Relaxed structures from a DFT study of an O vacancy near the interface of amorphous Al2O3 on amorphous InGa3Zn2O8

They can include metastable forms and reference structures, such as a clean host or a free molecule. Learned potentials proposed many of the starting structures, and made any amorphous part.

A periodic cell (Al104Ga60In20O315Zn40, charge +2), relaxed in HSE06:
539
Lattice="11 11 0 -11 11 0 0 0 25.3497" pbc="T T T"
Ga -2.622 3.916 0.231
O 7.844 9.341 0.249
O -3.12 9.359 0.238
Ga -2.592 14.858 0.162
O 0.32 9.863 0.293
O 0.291 20.906 0.281
In 2.534 3.866 0.358
In 2.569 14.872 0.397
O 5.578 7.146 0.667
Zn -3.43 11.317 0.7
Zn 7.416 11.268 0.651
Zn 3.622 11.633 0.692
Zn -7.392 11.692 0.676
O -5.347 7.192 0.761
Ga -1.396 9.067 0.921
Ga -5.349 16.237 0.93
Ga 5.563 16.231 0.948
Ga -1.411 20.088 0.915
Ga 3.504 7.306 1.043
Ga 3.439 18.316 0.974
O -2.034 16.42 1.091
O 3.706 16.455 1.111
O -2.043 5.478 1.155
In -0.02 6.18 1.24
O 1.563 7.677 1.227
O -5.166 14.203 1.19
O 5.801 14.16 1.204
In -0.014 17.169 1.192
O 1.517 18.703 1.163
O 3.734 5.351 1.319
O -1.942 13.755 1.508
O -2.007 2.854 1.62
Zn 0.016 13.856 1.605
O 0.361 1.015 1.739
Zn -0.065 2.899 1.668
O 0.408 11.965 1.716
O -7.981 13.343 1.701
O 2.986 13.274 1.682
O 3.352 10.052 1.78
O -7.722 10.171 1.785
Zn -9.547 9.664 1.883
Zn 1.493 9.656 1.898
O -1.987 10.512 2.148
O 8.998 10.52 2.156
O 6.265 11.327 2.223
O -4.652 11.415 2.222
O -1.111 7.787 2.335
O 0.743 15.477 2.337
O -1.109 18.776 2.296
O 0.733 4.502 2.381
Ga 6.047 13.082 2.631
Ga -4.913 13.155 2.64
O -7.077 7.826 2.735
Zn -2.662 17.388 2.681
O -5.003 5.495 2.79
Zn -2.691 6.395 2.777
O 4.007 7.74 2.837
O -4.998 16.468 2.819
O 7.274 7.948 3.091
O -3.737 7.985 3.136
Ga -0.657 11.357 3.087
Ga 10.308 11.389 3.12
Zn 4.29 4.598 3.218
Zn -2.18 14.572 3.169
Zn -2.336 3.664 3.291
Ga -5.388 7.285 3.265
In 7.327 9.966 3.445
Ga 5.681 7.212 3.474
Ga -7.151 9.896 3.484
Ga 3.933 9.877 3.499
In -3.702 9.995 3.457
Ga -8.156 13.01 3.476
Ga 2.832 13.011 3.47
O 0.419 9.824 3.607
O 0.386 20.835 3.583
O -6.334 13.67 3.838
O 4.651 13.546 3.872
Zn 4.775 15.583 3.92
O 0.976 17.752 3.9
Ga -0.288 19.076 3.937
O 0.927 6.737 3.962
Ga -0.313 8.096 3.975
O 7.282 13.425 3.957
O -3.696 13.535 3.985
Ga 1.221 4.843 4.119
O 2.919 11.343 4.148
Ga 1.236 15.851 4.071
O -2.099 16.173 4.132
O -8.114 11.383 4.201
O -1.001 12.796 4.221
O -0.987 1.791 4.329
O -2.291 5.227 4.325
Zn 2.744 7.204 4.296
Zn 2.836 18.14 4.306
O 5.491 9.712 4.432
O -5.567 9.777 4.389
O 1.804 3.013 4.569
O 1.721 13.929 4.58
O 3.156 5.277 4.663
O 3.082 16.185 4.67
O -8.031 8.934 5.02
O 8.565 10.637 5.003
O -2.411 10.654 4.977
O -5.9 7.218 5.105
O 3.061 8.903 5.092
Zn -9.412 10.326 5.122
Zn 1.665 10.307 5.13
Ga -2.682 12.49 5.198
Ga 8.293 12.487 5.232
O 5.375 7.207 5.329
Ga -5.457 13.603 5.523
Ga 5.466 13.462 5.581
O 5.896 15.266 5.636
O -0.997 19.008 5.599
O -0.957 8.032 5.661
Zn -0.159 13.806 5.744
O 0.491 15.699 5.809
Zn -0.356 2.93 5.907
O 0.55 4.694 5.878
O -4.924 15.32 5.872
Ga 4.737 8.832 6.043
Ga -6.362 8.86 5.959
In -2.937 15.778 5.96
Zn 4.694 5.65 6.093
O -4.35 12.243 6.136
In -3.206 4.986 6.22
O 6.63 12.175 6.156
Zn 4.812 16.898 6.421
O -2.264 2.845 6.517
In 2.414 3.793 6.544
O -2.133 13.804 6.468
In 2.434 14.914 6.519
Zn -0.245 6.35 6.628
Zn -0.289 17.344 6.57
In 9.05 9.503 6.712
In -1.926 9.55 6.719
O 0.627 10.316 6.7
O -6.925 13.492 6.7
O 4.013 13.455 6.735
O 0.548 21.266 6.694
O 4.582 10.428 7.044
O -6.443 10.459 6.993
O -3.942 9.166 7.222
O 7.036 9.135 7.35
Ga -4.666 10.843 7.355
Ga 6.358 10.85 7.437
O 0.952 13.512 7.444
O -1.982 16.848 7.353
O 0.935 2.473 7.464
O -1.802 5.7 7.471
O 1.365 7.083 7.483
O 1.286 18.037 7.484
O 3.753 5.101 7.695
O -4.69 6.031 7.655
O 3.626 16.118 7.737
O -6.779 8.046 7.753
Ga 0.858 8.779 7.783
Zn -9.606 11.578 7.783
Zn 1.477 11.659 7.754
Ga 0.831 19.735 7.78
O 4.322 8.036 7.881
O 8.733 11.232 8.106
O -2.234 11.263 8.08
Ga -6.608 12.824 8.373
Ga 4.405 12.94 8.446
In -3.038 13.277 8.424
O -0.886 8.858 8.458
In 8.014 13.253 8.512
O -0.919 19.833 8.459
Ga -7.153 9.759 8.643
Zn 2.919 6.771 8.663
Ga 3.843 9.849 8.703
O -4.9 12.181 8.696
O 6.086 12.199 8.737
O -4.043 15.186 8.689
Zn 2.849 17.711 8.71
In -4.831 7.825 8.802
O -7.92 11.691 8.833
O -8.973 9.456 8.925
O 3.114 11.735 8.873
Ga 5.421 15.846 8.946
In 6.1 7.972 9.05
O 2.048 9.469 8.955
Ga -5.795 15.662 8.963
O -3.9 4.022 9.077
Zn -2.289 16.223 9.147
Ga 0.342 2.75 9.242
Ga 0.278 13.792 9.185
Zn -2.235 5.19 9.265
O -1.367 3.247 9.547
O -1.463 14.3 9.463
O -5.543 9.698 9.635
O 4.432 14.317 9.645
O 0.208 0.856 9.658
O 0.19 11.92 9.663
O -6.606 14.155 9.666
O 1.606 3.955 9.839
O 5.403 9.787 9.78
Ga -1.475 10.997 9.786
Ga 9.523 10.964 9.801
O 1.541 14.958 9.846
O 4.943 6.231 9.885
O -3.178 7.245 9.94
Ga -1.484 7.935 9.93
O -3.227 18.184 9.866
Ga -1.521 18.908 9.916
O -6.146 6.317 9.963
O -0.8 6.296 10.305
Zn -9.11 11.004 10.348
O -0.927 17.241 10.284
Zn 1.862 11.072 10.353
O -2.837 12.09 10.541
Zn -4.755 11.262 10.569
Zn 6.268 11.369 10.628
O 8.195 12.073 10.583
O 2.113 17.891 10.647
O 2.364 6.877 10.726
Ga 3.027 14.354 10.83
Ga 3.011 3.269 10.875
O -1.26 9.522 10.972
O -1.312 20.475 10.972
In 0.782 5.415 11.217
In 0.693 16.409 11.195
O -8.042 9.784 11.34
O 2.939 9.851 11.351
O -8.633 12.68 11.502
O 2.389 12.747 11.501
In -1.844 2.648 11.702
Ga 4.245 6.402 11.684
In -1.885 13.618 11.693
Zn -3.224 6.338 11.765
Zn -3.303 17.302 11.758
Ga 4.386 17.378 11.76
Ga 2.167 19.272 11.904
O 3.547 4.627 12.015
Ga 2.202 8.342 11.968
O 3.541 15.662 12.038
O -0.019 3.589 12.061
O -2.816 4.496 12.142
O -5.723 12.025 12.078
O 5.272 12.109 12.108
O -0.082 14.57 12.052
O -2.895 15.46 12.116
O 5.933 7.046 12.252
O -4.974 6.959 12.397
Zn 3.65 11.198 12.547
Zn -7.332 11.097 12.56
O -0.73 1.078 12.809
Ga 1.055 1.478 12.837
Ga -1.178 9.126 12.834
O -0.736 12.066 12.8
Ga 1.043 12.52 12.807
Ga -1.212 20.079 12.837
O -2.542 7.883 12.936
O -2.607 18.857 12.904
O 0.591 8.316 12.961
O 3.457 18.467 12.996
O 0.568 19.305 12.951
O 3.444 7.486 13.051
O 0.726 5.649 13.304
O 0.656 16.642 13.286
Ga -4.837 12.85 13.426
Ga -4.294 8.268 13.549
Ga 6.634 8.278 13.493
O -9.041 11.012 13.536
O 1.947 11.055 13.532
Ga 6.179 12.908 13.451
O -2.991 13.109 13.605
O 8.026 13.136 13.616
O -5.028 14.661 13.694
O 5.998 14.715 13.707
Al -3.167 4.124 13.837
Al 0.165 4.07 13.842
Zn 4.112 4.164 13.776
O -4.459 10.061 13.798
O 6.52 10.07 13.775
Al -3.202 15.091 13.828
Al 0.123 15.065 13.83
Zn 4.114 15.158 13.777
O 1.375 2.782 14.025
O 1.351 13.801 14.022
Al 0.722 7.073 14.28
Al 0.701 18.063 14.26
O -1.287 10.037 14.424
O 9.695 10.023 14.408
O -1.458 4.049 14.583
Ga -1.568 11.954 14.575
Ga 9.43 11.957 14.572
O -1.492 15.03 14.575
O -3.494 5.633 14.8
Al -7.263 7.507 14.84
O -3.52 16.622 14.768
Al 3.733 7.516 14.877
O 4.196 5.716 15.033
O 4.204 16.721 15.029
O -5.217 7.625 15.105
O 5.771 7.622 15.076
O -7.601 9.306 15.106
O 3.386 9.325 15.117
O -5.484 12.366 15.137
O 5.521 12.389 15.145
Al -8.967 10.468 15.184
Al 2.025 10.49 15.175
O 2.082 6.83 15.319
O -0.669 7.298 15.298
Al -4.521 10.853 15.342
Al 6.471 10.861 15.322
O 2.081 17.822 15.272
O -0.687 18.29 15.28
O 3.309 3.443 15.516
O 3.304 14.448 15.512
Al -5.116 5.805 15.635
Al -5.125 16.802 15.631
Al -2.218 6.509 15.745
Al -2.241 17.503 15.721
Al 1.506 2.521 15.812
O 0.839 4.299 15.85
Al 1.492 13.527 15.808
O -0.443 1.92 15.854
Al 2.535 5.141 15.867
Al -1.026 9.009 15.917
O -2.921 11.384 15.912
O 8.073 11.387 15.899
O -0.445 12.921 15.851
O 0.823 15.303 15.858
Al 2.529 16.145 15.856
Al -1.035 20 15.903
O 0.682 20.657 16.043
O -2.697 8.238 16.103
O 0.689 9.671 16.051
O -8.678 11.965 16.05
O 2.321 11.977 16.056
O -2.705 19.233 16.091
Al -6.186 13.714 16.176
Al 4.809 13.728 16.189
Al -1.135 3.582 16.371
Al -1.142 14.58 16.369
O -5.232 9.805 16.541
O 5.765 9.81 16.521
O -5.146 15.14 16.485
O 5.853 15.148 16.498
Al 6.628 8.231 16.732
Al -4.366 8.225 16.751
Al -6.896 9.353 16.752
Al 4.1 9.374 16.755
O -1.945 5.198 16.933
O -1.961 16.195 16.913
O -2.835 2.888 16.95
O -6.91 7.639 17.008
O 4.091 7.652 16.999
O -2.839 13.88 16.952
O -4.244 6.388 17.179
O -4.255 17.393 17.16
Al -3.614 4.436 17.363
Al -3.618 15.426 17.355
Al -2.945 12.222 17.48
Al 8.053 12.226 17.469
O 2.642 5.304 17.61
O -8.065 10.201 17.632
O 2.636 16.309 17.598
O 2.941 10.214 17.652
O -6.611 12.954 17.669
O 4.384 12.969 17.68
O 1.627 2.583 17.765
Al 1.187 9.635 17.787
O 1.62 13.587 17.769
Al 1.181 20.625 17.782
Al -8.238 12.033 17.914
Al 2.76 12.045 17.922
Al 2.93 6.979 18.145
O -0.713 9.133 18.146
O -0.714 20.13 18.143
O -0.582 3.49 18.192
O 1.483 7.97 18.244
O -0.595 14.489 18.19
Al 2.931 17.974 18.151
O 1.482 18.963 18.243
O -4.369 11.625 18.337
O 6.627 11.632 18.328
Al 1.279 4.343 18.361
Al 1.278 15.348 18.35
Al 0.019 1.823 18.537
O -4.066 8.543 18.478
O 6.927 8.547 18.461
O -1.542 11.835 18.488
O 9.458 11.836 18.474
Al 0.016 12.827 18.546
O 0.22 5.743 18.62
O -10.012 11.229 18.584
O 0.986 11.234 18.594
O 0.213 16.742 18.607
Al -3.653 6.842 18.938
Al -3.659 17.848 18.923
Al -1.44 5.073 18.96
Al -0.158 7.454 18.974
Al -1.444 16.072 18.952
Al -0.163 18.451 18.969
O -3.394 4.791 19.085
O -1.91 6.875 19.09
O -3.402 15.792 19.072
O -1.916 17.872 19.08
Al -5.773 12.559 19.21
Al 5.23 12.567 19.216
Al 9.562 10.276 19.349
Al -4.524 10.072 19.393
Al 6.476 10.077 19.384
Al -1.442 10.271 19.358
O -6.182 9.365 19.646
O 4.819 9.366 19.647
O -7.511 11.938 19.668
O 3.493 11.946 19.675
O 3.56 6.805 19.765
O 3.567 17.798 19.767
O 1.989 4.247 20.073
O -4.935 6.447 20.103
O 6.063 6.451 20.092
O -4.941 13.915 20.126
O 6.059 13.922 20.142
O 2.007 15.252 20.06
O 0.58 1.915 20.248
O -2.938 10.088 20.232
O 8.064 10.089 20.217
O 0.578 12.914 20.258
Al -9.908 11.167 20.476
Al 1.084 11.164 20.486
Al -4.755 15.705 20.507
Al 6.25 15.709 20.532
Al -5.993 7.842 20.627
Al 5.007 7.843 20.631
O 2.197 9.75 20.602
O -8.8 9.751 20.599
O -5.192 11.47 20.627
O 5.822 11.474 20.622
O -1.125 4.709 20.687
O 0.277 7.509 20.695
Al -7.122 10.477 20.677
Al 3.872 10.478 20.669
O -1.117 15.701 20.673
O 0.272 18.508 20.689
Al 3.044 5.502 20.81
O -0.463 10.345 20.789
Al 3.049 16.505 20.824
O -0.463 21.358 20.782
Al 1.436 14.041 21.234
Al 1.415 3.037 21.251
O 4.471 4.605 21.377
O 4.472 15.612 21.413
Al 0.143 5.83 21.53
Al 1.828 8.149 21.534
Al -4.332 12.824 21.469
Al 6.677 12.823 21.478
Al 0.143 16.83 21.531
Al 1.823 19.155 21.529
O -4.658 8.599 21.613
O 6.346 8.605 21.607
O 1.901 6.249 21.917
O -7.307 8.196 21.879
O 3.688 8.191 21.886
Al -3.286 9.565 21.892
Al 7.716 9.575 21.878
O 1.9 17.264 21.916
O -3.716 4.88 22.045
O -2.652 13.33 21.955
O 8.35 13.347 21.982
O -3.709 15.867 22.012
Al -2.03 15.191 22.122
Al -2.033 4.207 22.151
O -9.886 11.419 22.275
O 1.109 11.402 22.288
O 2.794 13.438 22.256
O -8.208 13.457 22.266
O 0.519 3.984 22.398
O 0.55 15.003 22.373
O -6.982 10.931 22.489
O 4.022 10.928 22.475
Al -0.265 10.162 22.596
Al -6.76 14.399 22.647
Al -0.269 21.191 22.588
O -1.795 9.044 22.721
Al 4.242 14.374 22.657
O -1.799 20.063 22.715
O -1.096 6.021 22.794
O -5.28 13.453 22.84
O -1.116 17.027 22.773
O -3.786 11.09 22.856
O 7.216 11.09 22.856
O 5.725 13.432 22.852
Al -8.413 11.827 23.042
Al 2.59 11.811 23.041
O 0.918 19.843 23.036
O 0.933 8.819 23.056
O 5.107 6.378 23.413
Al -2.45 12.346 23.443
Al -4.319 16.767 23.41
Al -4.331 5.772 23.454
O -5.894 6.414 23.484
Al -6.689 7.932 23.478
Al 4.298 7.887 23.481
Al -5.516 10.811 23.521
Al 5.482 10.79 23.499
Al 8.54 12.359 23.467
Al -1.656 18.476 23.531
Al -1.648 7.466 23.553
O -0.955 11.453 23.885
O 10.049 11.487 23.88
O -1.629 14.72 23.896
O -1.664 3.767 23.952
O -3.318 7.111 24.044
Al 0.132 14.943 24.038
O -3.329 18.111 24.026
Al 0.096 3.996 24.064
O 5.455 9.133 24.141
O -5.521 9.155 24.157
O -6.86 14.516 24.415
O 4.135 14.453 24.419
O -8.019 8.044 24.639
O 2.99 7.943 24.67
O 2.203 11.507 24.699
O -8.829 11.585 24.703
Al -5.21 13.594 24.749
O -4.289 4.583 24.841
Al 1.167 8.357 24.793
O -3.401 12.915 24.841
Al 5.786 13.572 24.77
O -4.263 15.575 24.795
Al 1.141 19.404 24.771
O 5.227 11.82 24.921
O -5.808 11.872 24.907
O 7.599 12.906 24.872
O 1.006 5.163 25.02
O -0.629 7.688 25.001
Al 6.647 8.175 25.038
O 0.625 13.562 25.029
O 0.999 16.117 25.007
O -0.649 18.715 24.977
O 0.591 2.625 25.081
Al -4.333 8.188 25.063
Al 0.455 0.767 25.222
Al 0.485 11.717 25.201
